Relaxed structures from a DFT study of these cases:
- a 2-atom Ti cluster on bare β-Mo2N(001)
- a single Ti adatom on bare β-Mo2N(001)
- a 3-atom Ti cluster on bare β-Mo2N(001)
- a 4-atom Ti cluster on bare β-Mo2N(001)
- a 5-atom Ti cluster on bare β-Mo2N(001)
- a 6-atom Ti cluster on bare β-Mo2N(001)

They can include metastable forms and reference structures, such as a clean host or a free molecule. Learned potentials proposed many of the starting structures, and made any amorphous part.

A slab (Mo64N32Ti6), relaxed in PBEsol with the first 48 atoms held:
102
Lattice="12.0144 0 0 0 12.0144 0 0 0 24.9" pbc="T T F"
Mo 3.004 0 2
Mo 9.011 0 2
Mo 0 3.004 2
Mo 6.007 3.004 2
Mo 3.004 6.007 2
Mo 9.011 6.007 2
Mo 0 9.011 2
Mo 6.007 9.011 2
N 4.505 1.502 2.11
N 10.513 1.502 2.11
N 1.502 4.505 2.11
N 7.509 4.505 2.11
N 4.505 7.509 2.11
N 10.513 7.509 2.11
N 1.502 10.513 2.11
N 7.509 10.513 2.11
Mo 0 0 2.221
Mo 6.007 0 2.221
Mo 3.004 3.004 2.221
Mo 9.011 3.004 2.221
Mo 0 6.007 2.221
Mo 6.007 6.007 2.221
Mo 3.004 9.011 2.221
Mo 9.011 9.011 2.221
Mo 1.502 1.502 3.975
Mo 7.509 1.502 3.975
Mo 4.505 4.505 3.975
Mo 10.513 4.505 3.975
Mo 1.502 7.509 3.975
Mo 7.509 7.509 3.975
Mo 4.505 10.513 3.975
Mo 10.513 10.513 3.975
N 3.004 0 4.085
N 9.011 0 4.085
N 0 3.004 4.085
N 6.007 3.004 4.085
N 3.004 6.007 4.085
N 9.011 6.007 4.085
N 0 9.011 4.085
N 6.007 9.011 4.085
Mo 4.505 1.502 4.196
Mo 10.513 1.502 4.196
Mo 1.502 4.505 4.196
Mo 7.509 4.505 4.196
Mo 4.505 7.509 4.196
Mo 10.513 7.509 4.196
Mo 1.502 10.513 4.196
Mo 7.509 10.513 4.196
Mo 5.984 0.038 5.963
Mo 8.973 3.026 5.964
N 10.526 10.499 6.027
N 1.499 1.494 6.062
N 7.512 1.499 6.078
Mo 2.99 3.027 6.139
N 4.516 4.495 6.062
N 10.512 4.507 6.051
Mo 5.984 6.021 6.14
N 1.506 7.505 6.059
N 7.517 7.512 6.062
N 4.504 10.514 6.051
Mo 0.089 3.08 6.23
Mo 12.012 6.006 6.159
Mo 5.931 8.922 6.23
Mo 3.005 9.013 6.159
Mo 9.044 9.01 6.181
Mo 0.002 11.981 6.181
Mo 9.019 12.006 6.186
Mo 6.027 2.984 6.303
Mo 3.008 6.003 6.274
Mo 9.06 6.045 6.263
Mo 0.002 9.009 6.285
Mo 2.966 11.966 6.263
Mo 10.57 1.559 7.898
Mo 7.453 10.455 7.897
Mo 1.51 1.534 8.033
Mo 4.524 1.477 8.043
N 9.096 3.013 7.996
Mo 1.509 4.501 7.963
Mo 7.534 4.487 8.042
Mo 1.505 7.506 8.028
Mo 4.51 7.502 7.963
Mo 7.476 7.5 8.033
Mo 10.525 7.507 7.986
Mo 1.503 10.5 7.986
N 5.999 11.929 7.996
Mo 4.575 4.436 8.058
Mo 10.624 4.608 8.061
Mo 4.403 10.401 8.061
Mo 10.417 10.609 8.084
Mo 7.649 1.361 8.193
N 2.974 3.032 8.292
N 5.979 6.037 8.293
N 0.057 6.044 8.374
N 9.056 8.946 8.379
N 2.967 8.954 8.374
N 0.064 11.97 8.379
Ti 6.191 2.82 9.675
Ti 9.09 3.13 9.948
Ti 5.876 11.937 9.947
Ti 10.524 0.466 10.024
Ti 8.543 10.493 10.023
Ti 7.982 1.025 10.858

A slab (Mo64N32Ti6), relaxed in PBEsol with the first 48 atoms held:
102
Lattice="12.0144 0 0 0 12.0144 0 0 0 24.9" pbc="T T F"
Mo 3.004 0 2
Mo 9.011 0 2
Mo 0 3.004 2
Mo 6.007 3.004 2
Mo 3.004 6.007 2
Mo 9.011 6.007 2
Mo 0 9.011 2
Mo 6.007 9.011 2
N 4.505 1.502 2.11
N 10.513 1.502 2.11
N 1.502 4.505 2.11
N 7.509 4.505 2.11
N 4.505 7.509 2.11
N 10.513 7.509 2.11
N 1.502 10.513 2.11
N 7.509 10.513 2.11
Mo 0 0 2.221
Mo 6.007 0 2.221
Mo 3.004 3.004 2.221
Mo 9.011 3.004 2.221
Mo 0 6.007 2.221
Mo 6.007 6.007 2.221
Mo 3.004 9.011 2.221
Mo 9.011 9.011 2.221
Mo 1.502 1.502 3.975
Mo 7.509 1.502 3.975
Mo 4.505 4.505 3.975
Mo 10.513 4.505 3.975
Mo 1.502 7.509 3.975
Mo 7.509 7.509 3.975
Mo 4.505 10.513 3.975
Mo 10.513 10.513 3.975
N 3.004 0 4.085
N 9.011 0 4.085
N 0 3.004 4.085
N 6.007 3.004 4.085
N 3.004 6.007 4.085
N 9.011 6.007 4.085
N 0 9.011 4.085
N 6.007 9.011 4.085
Mo 4.505 1.502 4.196
Mo 10.513 1.502 4.196
Mo 1.502 4.505 4.196
Mo 7.509 4.505 4.196
Mo 4.505 7.509 4.196
Mo 10.513 7.509 4.196
Mo 1.502 10.513 4.196
Mo 7.509 10.513 4.196
N 7.499 1.512 6.043
N 4.501 4.508 6.048
N 10.532 4.49 6.037
N 1.504 7.509 6.041
Mo 9.021 9.006 6.005
N 4.516 10.502 6.037
N 10.52 10.53 5.998
Mo 5.977 0.031 6.1
N 1.472 1.481 6.082
Mo 2.988 3.003 6.146
Mo 8.96 3.056 6.104
Mo 0.029 5.978 6.12
N 7.507 7.522 6.058
Mo 3.043 8.971 6.122
Mo 3.022 0.037 6.229
Mo 9.012 0.033 6.236
Mo 6.004 3.023 6.245
Mo 3.007 5.993 6.242
Mo 6.024 6.031 6.153
Mo 8.975 5.984 6.224
Mo 0.04 3.03 6.295
Mo 5.968 8.969 6.281
Mo 12.011 8.99 6.258
Mo 0.007 11.991 6.302
Mo 4.54 1.538 7.947
Mo 7.506 1.493 8.035
Mo 10.448 1.55 8.003
Mo 1.528 4.53 8.027
Mo 4.539 4.508 8.014
Mo 7.487 4.501 7.95
Mo 10.479 4.553 8.024
Mo 1.488 7.501 8.032
Mo 4.493 7.499 8.02
Mo 10.552 7.497 8.032
N 8.98 8.922 8.022
Mo 1.527 10.479 7.966
Mo 4.486 10.534 8.035
Mo 10.475 10.469 8.034
Mo 1.673 1.611 8.09
Mo 7.411 7.425 8.095
Mo 7.478 10.534 8.094
N 5.948 0.073 8.219
N 8.93 3.073 8.235
N 3.128 3.07 8.346
N 5.979 5.933 8.349
N 0.027 5.993 8.267
N 3.014 8.98 8.266
Ti -0.001 2.923 9.448
Ti 6.023 9.02 9.525
Ti 0.063 11.968 9.555
Ti 11.982 9.187 9.656
Ti 9.251 11.961 9.705
Ti 9.182 9.179 9.926
N 10.659 10.595 10.219

A slab (Mo64N32Ti6, net moment 4.3 μB), relaxed in r2SCAN+rVV10 with the first 48 atoms held:
102
Lattice="12.0144 0 0 0 12.0144 0 0 0 24.9" pbc="T T F"
Mo 3.004 0 2
Mo 9.011 0 2
Mo 0 3.004 2
Mo 6.007 3.004 2
Mo 3.004 6.007 2
Mo 9.011 6.007 2
Mo 0 9.011 2
Mo 6.007 9.011 2
N 4.505 1.502 2.11
N 10.513 1.502 2.11
N 1.502 4.505 2.11
N 7.509 4.505 2.11
N 4.505 7.509 2.11
N 10.513 7.509 2.11
N 1.502 10.513 2.11
N 7.509 10.513 2.11
Mo 0 0 2.221
Mo 6.007 0 2.221
Mo 3.004 3.004 2.221
Mo 9.011 3.004 2.221
Mo 0 6.007 2.221
Mo 6.007 6.007 2.221
Mo 3.004 9.011 2.221
Mo 9.011 9.011 2.221
Mo 1.502 1.502 3.975
Mo 7.509 1.502 3.975
Mo 4.505 4.505 3.975
Mo 10.513 4.505 3.975
Mo 1.502 7.509 3.975
Mo 7.509 7.509 3.975
Mo 4.505 10.513 3.975
Mo 10.513 10.513 3.975
N 3.004 0 4.085
N 9.011 0 4.085
N 0 3.004 4.085
N 6.007 3.004 4.085
N 3.004 6.007 4.085
N 9.011 6.007 4.085
N 0 9.011 4.085
N 6.007 9.011 4.085
Mo 4.505 1.502 4.196
Mo 10.513 1.502 4.196
Mo 1.502 4.505 4.196
Mo 7.509 4.505 4.196
Mo 4.505 7.509 4.196
Mo 10.513 7.509 4.196
Mo 1.502 10.513 4.196
Mo 7.509 10.513 4.196
Mo 5.973 0.04 5.951
Mo 3.006 9.024 5.997
N 4.519 10.512 6.036
Mo 11.988 0.033 6.12
N 1.491 1.503 6.059
N 7.509 1.494 6.06
Mo 2.955 3.02 6.115
N 4.498 4.51 6.054
N 10.512 4.508 6.067
N 1.517 7.514 6.068
N 7.52 7.506 6.076
Mo 9.032 8.995 6.068
N 10.506 10.521 6.058
Mo 8.981 3.005 6.171
Mo 0.02 6.01 6.165
Mo 6.035 6 6.154
Mo 3.019 0.011 6.287
Mo 9.102 0.082 6.297
Mo 0.024 3.04 6.288
Mo 6.041 3.053 6.271
Mo 2.939 5.943 6.289
Mo 8.996 5.991 6.297
Mo 5.95 8.917 6.288
Mo 11.98 8.956 6.271
N 6.024 0.067 8.001
Mo 10.543 1.519 8.029
Mo 1.514 4.501 7.992
Mo 4.539 4.471 8.032
Mo 7.52 4.516 7.995
Mo 10.498 4.526 8.046
Mo 10.536 7.473 7.997
N 2.953 8.922 8.015
Mo 1.601 1.422 8.082
Mo 4.473 1.476 8.07
Mo 7.606 1.596 8.11
Mo 1.343 7.416 8.09
Mo 4.491 7.51 8.067
Mo 7.362 7.462 8.126
N 9.072 8.904 8.143
Mo 1.519 10.524 8.08
Mo 4.499 10.504 8.131
Mo 7.511 10.536 8.056
Mo 10.584 10.549 8.1
N 0.026 0.048 8.296
N 2.981 3.057 8.29
N 9.04 3.096 8.388
N 5.986 5.915 8.368
N 11.982 5.919 8.43
Ti 9.093 0.084 9.702
Ti 2.806 9.037 9.943
Ti 5.775 9.15 9.856
Ti 3.259 11.816 9.861
Ti 8.61 9.386 10.001
Ti 6.205 11.89 9.99

A slab (Mo64N32Ti6, net moment 2 μB), relaxed in RPBE with the first 48 atoms held:
102
Lattice="12.0144 0 0 0 12.0144 0 0 0 24.9" pbc="T T F"
Mo 3.004 0 2
Mo 9.011 0 2
Mo 0 3.004 2
Mo 6.007 3.004 2
Mo 3.004 6.007 2
Mo 9.011 6.007 2
Mo 0 9.011 2
Mo 6.007 9.011 2
N 4.505 1.502 2.11
N 10.513 1.502 2.11
N 1.502 4.505 2.11
N 7.509 4.505 2.11
N 4.505 7.509 2.11
N 10.513 7.509 2.11
N 1.502 10.513 2.11
N 7.509 10.513 2.11
Mo 0 0 2.221
Mo 6.007 0 2.221
Mo 3.004 3.004 2.221
Mo 9.011 3.004 2.221
Mo 0 6.007 2.221
Mo 6.007 6.007 2.221
Mo 3.004 9.011 2.221
Mo 9.011 9.011 2.221
Mo 1.502 1.502 3.975
Mo 7.509 1.502 3.975
Mo 4.505 4.505 3.975
Mo 10.513 4.505 3.975
Mo 1.502 7.509 3.975
Mo 7.509 7.509 3.975
Mo 4.505 10.513 3.975
Mo 10.513 10.513 3.975
N 3.004 0 4.085
N 9.011 0 4.085
N 0 3.004 4.085
N 6.007 3.004 4.085
N 3.004 6.007 4.085
N 9.011 6.007 4.085
N 0 9.011 4.085
N 6.007 9.011 4.085
Mo 4.505 1.502 4.196
Mo 10.513 1.502 4.196
Mo 1.502 4.505 4.196
Mo 7.509 4.505 4.196
Mo 4.505 7.509 4.196
Mo 10.513 7.509 4.196
Mo 1.502 10.513 4.196
Mo 7.509 10.513 4.196
Mo 5.98 0.041 6.066
N 1.495 1.502 6.118
N 7.512 1.507 6.092
N 4.503 4.513 6.106
N 10.512 4.51 6.12
N 1.51 7.511 6.111
N 7.523 7.511 6.127
Mo 2.996 9.024 6.106
N 4.514 10.515 6.065
N 10.505 10.516 6.107
Mo 11.99 0.024 6.206
Mo 2.966 3.015 6.208
Mo 8.989 3.008 6.239
Mo 0.01 6.011 6.228
Mo 6.038 6.007 6.232
Mo 9.021 9.001 6.228
Mo 3.013 0.004 6.329
Mo 9.088 0.07 6.319
Mo 0.015 3.027 6.339
Mo 6.035 3.05 6.32
Mo 2.959 5.957 6.336
Mo 5.957 8.928 6.312
Mo 11.982 8.966 6.32
Mo 8.999 5.995 6.357
Mo 10.533 1.517 8.122
Mo 1.506 4.498 8.078
Mo 4.529 4.476 8.107
Mo 7.512 4.518 8.088
Mo 10.507 4.52 8.124
Mo 10.547 7.465 8.087
N 2.947 8.921 8.144
Mo 7.515 10.533 8.086
N 6.035 0.066 8.155
Mo 1.587 1.435 8.15
Mo 4.471 1.468 8.177
Mo 7.609 1.569 8.176
Mo 1.359 7.421 8.156
Mo 4.493 7.514 8.168
Mo 7.383 7.509 8.198
Mo 1.515 10.532 8.192
Mo 4.515 10.503 8.189
Mo 10.537 10.557 8.176
N 0.02 0.044 8.416
N 2.982 3.059 8.431
N 9.102 8.894 8.41
N 9.037 3.093 8.49
N 5.997 5.93 8.471
N 11.991 5.926 8.546
Ti 9.174 0.209 9.886
Ti 5.71 9.098 9.991
Ti 3.3 11.787 9.992
Ti 2.756 9.055 10.083
Ti 6.337 11.808 10.146
Ti 8.446 9.632 10.188

A slab (Mo64N32Ti6, net moment 1 μB), relaxed in r2SCAN+rVV10 with the first 48 atoms held:
102
Lattice="12.0144 0 0 0 12.0144 0 0 0 24.9" pbc="T T F"
Mo 3.004 0 2
Mo 9.011 0 2
Mo 0 3.004 2
Mo 6.007 3.004 2
Mo 3.004 6.007 2
Mo 9.011 6.007 2
Mo 0 9.011 2
Mo 6.007 9.011 2
N 4.505 1.502 2.11
N 10.513 1.502 2.11
N 1.502 4.505 2.11
N 7.509 4.505 2.11
N 4.505 7.509 2.11
N 10.513 7.509 2.11
N 1.502 10.513 2.11
N 7.509 10.513 2.11
Mo 0 0 2.221
Mo 6.007 0 2.221
Mo 3.004 3.004 2.221
Mo 9.011 3.004 2.221
Mo 0 6.007 2.221
Mo 6.007 6.007 2.221
Mo 3.004 9.011 2.221
Mo 9.011 9.011 2.221
Mo 1.502 1.502 3.975
Mo 7.509 1.502 3.975
Mo 4.505 4.505 3.975
Mo 10.513 4.505 3.975
Mo 1.502 7.509 3.975
Mo 7.509 7.509 3.975
Mo 4.505 10.513 3.975
Mo 10.513 10.513 3.975
N 3.004 0 4.085
N 9.011 0 4.085
N 0 3.004 4.085
N 6.007 3.004 4.085
N 3.004 6.007 4.085
N 9.011 6.007 4.085
N 0 9.011 4.085
N 6.007 9.011 4.085
Mo 4.505 1.502 4.196
Mo 10.513 1.502 4.196
Mo 1.502 4.505 4.196
Mo 7.509 4.505 4.196
Mo 4.505 7.509 4.196
Mo 10.513 7.509 4.196
Mo 1.502 10.513 4.196
Mo 7.509 10.513 4.196
Mo 0.039 5.952 5.925
N 1.497 1.494 6.044
Mo 9.032 3.008 5.998
N 7.516 1.511 6.072
Mo 3.014 2.961 6.109
N 4.499 4.507 6.06
N 10.514 4.514 6.071
N 1.485 7.497 6.069
N 7.504 7.516 6.068
Mo 8.999 9.011 6.135
N 4.5 10.511 6.073
N 10.503 10.506 6.07
Mo 0.04 11.998 6.134
Mo 6.008 0.021 6.177
Mo 5.996 6.047 6.17
Mo 2.996 8.996 6.177
Mo 3.016 0 6.298
Mo 0.004 3.005 6.312
Mo 5.95 2.952 6.277
Mo 8.933 5.966 6.297
Mo 3.044 6.066 6.277
Mo 5.991 9.016 6.309
Mo 0.071 9.098 6.268
Mo 8.959 11.964 6.279
Mo 4.507 1.531 7.981
N 8.938 2.959 8.026
Mo 4.503 4.532 8.037
Mo 7.492 4.468 8.034
N 0.021 6.057 7.983
Mo 4.484 7.52 7.991
Mo 10.53 7.502 7.99
Mo 1.493 10.5 7.983
Mo 7.475 10.57 7.984
Mo 7.408 1.379 8.093
Mo 1.469 1.536 8.073
Mo 10.505 1.477 8.073
Mo 1.509 4.511 8.064
Mo 7.496 7.429 8.119
Mo 1.597 7.621 8.095
Mo 4.508 10.52 8.056
Mo 10.588 10.549 8.087
Mo 10.511 4.497 8.195
N 3.058 2.986 8.277
N 8.899 9.122 8.271
N 0.061 11.98 8.332
N 5.921 6.029 8.357
N 3.051 9.069 8.417
N 5.918 11.995 8.432
Ti 8.95 5.9 9.738
Ti 12.009 3.046 9.771
Ti 9.046 2.755 9.987
Ti 0.133 6.064 9.971
Ti 9.726 8.569 9.966
Ti 10.53 4.551 11.222

A slab (Mo64N32Ti6, net moment 1.5 μB), relaxed in RPBE with the first 48 atoms held:
102
Lattice="12.0144 0 0 0 12.0144 0 0 0 24.9" pbc="T T F"
Mo 3.004 0 2
Mo 9.011 0 2
Mo 0 3.004 2
Mo 6.007 3.004 2
Mo 3.004 6.007 2
Mo 9.011 6.007 2
Mo 0 9.011 2
Mo 6.007 9.011 2
N 4.505 1.502 2.11
N 10.513 1.502 2.11
N 1.502 4.505 2.11
N 7.509 4.505 2.11
N 4.505 7.509 2.11
N 10.513 7.509 2.11
N 1.502 10.513 2.11
N 7.509 10.513 2.11
Mo 0 0 2.221
Mo 6.007 0 2.221
Mo 3.004 3.004 2.221
Mo 9.011 3.004 2.221
Mo 0 6.007 2.221
Mo 6.007 6.007 2.221
Mo 3.004 9.011 2.221
Mo 9.011 9.011 2.221
Mo 1.502 1.502 3.975
Mo 7.509 1.502 3.975
Mo 4.505 4.505 3.975
Mo 10.513 4.505 3.975
Mo 1.502 7.509 3.975
Mo 7.509 7.509 3.975
Mo 4.505 10.513 3.975
Mo 10.513 10.513 3.975
N 3.004 0 4.085
N 9.011 0 4.085
N 0 3.004 4.085
N 6.007 3.004 4.085
N 3.004 6.007 4.085
N 9.011 6.007 4.085
N 0 9.011 4.085
N 6.007 9.011 4.085
Mo 4.505 1.502 4.196
Mo 10.513 1.502 4.196
Mo 1.502 4.505 4.196
Mo 7.509 4.505 4.196
Mo 4.505 7.509 4.196
Mo 10.513 7.509 4.196
Mo 1.502 10.513 4.196
Mo 7.509 10.513 4.196
Mo 0.032 5.963 6.036
N 1.494 1.498 6.104
N 7.513 1.505 6.116
Mo 9.033 3.003 6.123
N 4.505 4.508 6.11
N 10.515 4.512 6.114
N 1.496 7.507 6.11
N 7.509 7.517 6.118
N 4.504 10.514 6.123
N 10.504 10.504 6.119
Mo 6.01 0.014 6.237
Mo 3.012 2.971 6.196
Mo 6.004 6.042 6.243
Mo 3.001 9.001 6.242
Mo 9.005 9.005 6.227
Mo 0.028 11.999 6.213
Mo 5.962 2.964 6.323
Mo 3.033 6.047 6.321
Mo 8.947 5.973 6.347
Mo 0.059 9.083 6.311
Mo 3.013 12.012 6.343
Mo 8.975 11.977 6.325
Mo 0.002 3.005 6.362
Mo 5.995 9.018 6.359
Mo 1.479 1.53 8.14
Mo 4.508 1.52 8.072
Mo 4.493 4.52 8.11
Mo 7.491 4.479 8.129
N 0.024 6.058 8.118
Mo 4.488 7.516 8.08
Mo 10.521 7.508 8.105
Mo 1.496 10.497 8.073
Mo 4.506 10.517 8.13
Mo 7.469 10.57 8.077
Mo 7.416 1.391 8.158
Mo 10.514 1.483 8.17
N 8.938 2.955 8.173
Mo 1.506 4.505 8.152
Mo 7.499 7.445 8.194
Mo 1.587 7.602 8.159
Mo 10.584 10.551 8.155
Mo 10.513 4.501 8.275
N 3.057 2.981 8.416
N 8.903 9.134 8.417
N 5.922 6.023 8.466
N 3.043 9.056 8.518
N 0.063 11.982 8.454
N 5.925 12.001 8.543
Ti 0.005 3.065 9.936
Ti 8.907 5.906 9.893
Ti 9.052 2.768 10.147
Ti 0.114 6.082 10.127
Ti 9.729 8.554 10.124
Ti 10.501 4.555 11.37
